Relaxed structures: Fm-3m Ar(111) on Pn-3m SiC2N4(111)

7 cells of Ar(111) on 1 of SiC2N4(111), with [3-1-2] along [10-1]; the film is strained by −3.0% and −3.0% in the plane and +2.7% along its normal. The learned potential PET-MAD placed the film on the substrate, for up to three pairs of terminations. DFT then relaxed up to 6 Å on each side of the interface, with the rest of the substrate held and the rest of the film rigid, and the same atoms of each slab alone.

The interface (Ar49C20N40Si10), relaxed in r2SCAN+rVV10:
119
Lattice="9.3895 0 0 -4.6948 8.1316 0 0 0 51.84" pbc="T T F"
N 8.793 0.703 6.679
C 9.077 0.356 7.775
N -1.151 3.871 7.915
N 6.001 3.001 7.996
C 7.084 3.463 7.979
N 1.425 5.08 8.13
N 3.278 3.529 8.198
C 2.34 4.25 8.177
Si -0.212 5.194 8.151
N -0.926 6.671 8.152
N 4.189 0.91 8.308
C -0.659 7.87 8.252
Si 4.546 2.525 8.748
N -4.589 8.114 8.914
N 4.724 2.707 10.365
Si 0.005 -0.001 10.547
N -0.004 1.574 11.184
N -3.327 7.349 11.19
N 3.327 7.348 11.179
C 0 2.711 11.562
C 4.695 2.711 11.562
C -2.347 6.776 11.562
C 2.347 6.776 11.562
N 0 3.844 11.963
N -1.366 6.21 11.963
N 1.366 6.21 11.963
Si 0 5.421 12.52
N 4.695 2.711 12.764
N 0 5.421 14.193
Si 4.695 2.711 14.437
N 3.329 1.922 14.995
N 6.061 1.922 14.995
N 4.695 4.288 14.995
C 2.347 1.355 15.395
C 7.042 1.355 15.395
C 0 5.421 15.395
C 4.695 5.421 15.395
N 1.366 0.789 15.796
N 8.024 0.789 15.796
N 4.695 6.554 15.796
Si 0 0 16.354
N 0 5.421 16.597
N 0 0 18.026
Si 0 5.421 18.27
N -1.366 4.632 18.828
N 1.366 4.632 18.828
N 0 6.998 18.828
C 0 0 19.228
C 4.695 0 19.228
C -2.347 4.066 19.228
C 2.347 4.066 19.228
N 4.73 1.165 19.502
N 3.357 3.519 19.575
N 6.086 3.524 19.715
Si 4.693 2.699 20.244
N -4.659 8.123 20.436
N 4.622 2.554 21.901
Si 8.986 0.226 22.015
C 3.66 1.816 22.336
N 2.668 7.916 22.259
C 1.602 7.426 22.412
N -0.324 1.853 22.469
C -0.215 3.03 22.501
N -0.055 4.242 22.555
N 0.478 6.981 22.593
Si -0.588 5.769 22.703
N 2.782 1.141 22.753
N -2.16 6.036 23.005
C -3.136 6.771 22.984
N -4.186 7.338 23.02
Ar 3.12 4.535 24.221
Ar 6.609 2.956 24.851
Ar 0.838 1.754 25.74
Ar 4.132 0.559 25.771
Ar -0.021 5.194 25.923
Ar 2.751 7.625 25.892
Ar -3.389 6.279 26.224
Ar 3.719 3.894 27.853
Ar 6.468 1.618 28.748
Ar 1.161 6.256 29.137
Ar 3.124 0.438 29.158
Ar 0.493 2.787 29.163
Ar -2.232 5.031 29.23
Ar 4.463 7.391 29.19
Ar 1.142 0.813 32.169
Ar 4.495 1.974 32.169
Ar -1.541 3.136 32.169
Ar 1.813 4.298 32.169
Ar 5.166 5.459 32.169
Ar -0.87 6.621 32.169
Ar 2.483 7.783 32.169
Ar 5.166 0.038 35.24
Ar 8.519 1.2 35.24
Ar 2.483 2.361 35.24
Ar 5.837 3.523 35.24
Ar -0.199 4.685 35.24
Ar 3.154 5.846 35.24
Ar -2.882 7.008 35.24
Ar 3.154 0.425 38.31
Ar 6.507 1.587 38.31
Ar 0.471 2.749 38.31
Ar 3.825 3.91 38.31
Ar -2.211 5.072 38.31
Ar 1.142 6.234 38.31
Ar 4.495 7.395 38.31
Ar 1.143 0.785 41.573
Ar 4.496 1.947 41.573
Ar -1.54 3.109 41.573
Ar 1.814 4.27 41.573
Ar 5.167 5.432 41.573
Ar -0.869 6.594 41.573
Ar 2.484 7.755 41.573
Ar 8.533 1.158 44.727
Ar 2.497 2.319 44.727
Ar 5.85 3.481 44.727
Ar -0.186 4.643 44.727
Ar 3.168 5.804 44.727
Ar -2.869 6.966 44.727
Ar 0.485 8.127 44.727

The strained slab of Fm-3m Ar(111) alone (Ar49), relaxed in r2SCAN+rVV10:
49
Lattice="9.3895 0 0 -4.6948 8.1316 0 0 0 33.6" pbc="T T F"
Ar 3.233 3.973 6.534
Ar 0.615 1.515 6.876
Ar 6.693 3.003 6.857
Ar 2.532 7.458 7.275
Ar 3.838 0.489 7.947
Ar 0.012 5.05 8.078
Ar -3.58 6.224 8.304
Ar 6.578 1.312 10.197
Ar 3.895 3.764 10.207
Ar 0.566 2.436 10.442
Ar -2.166 4.737 11.407
Ar 1.24 5.958 11.354
Ar 3.31 0.325 11.493
Ar 4.552 7.267 11.517
Ar 1.234 0.659 14.508
Ar 4.588 1.821 14.508
Ar -1.449 2.983 14.508
Ar 1.905 4.144 14.508
Ar 5.258 5.306 14.508
Ar -0.778 6.468 14.508
Ar 2.575 7.63 14.508
Ar 8.612 1.047 17.579
Ar 2.575 2.208 17.579
Ar 5.929 3.37 17.579
Ar -0.107 4.532 17.579
Ar 3.246 5.693 17.579
Ar -2.79 6.855 17.579
Ar 0.563 8.017 17.579
Ar 3.246 0.272 20.649
Ar 6.599 1.434 20.649
Ar 0.563 2.596 20.649
Ar 3.917 3.757 20.649
Ar -2.119 4.919 20.649
Ar 1.234 6.081 20.649
Ar 4.588 7.242 20.649
Ar 1.235 0.632 23.912
Ar 4.588 1.794 23.912
Ar -1.448 2.956 23.912
Ar 1.906 4.117 23.912
Ar 5.259 5.279 23.912
Ar -0.777 6.441 23.912
Ar 2.576 7.602 23.912
Ar 8.625 1.004 27.066
Ar 2.589 2.166 27.066
Ar 5.942 3.328 27.066
Ar -0.094 4.489 27.066
Ar 3.26 5.651 27.066
Ar -2.777 6.813 27.066
Ar 0.577 7.974 27.066
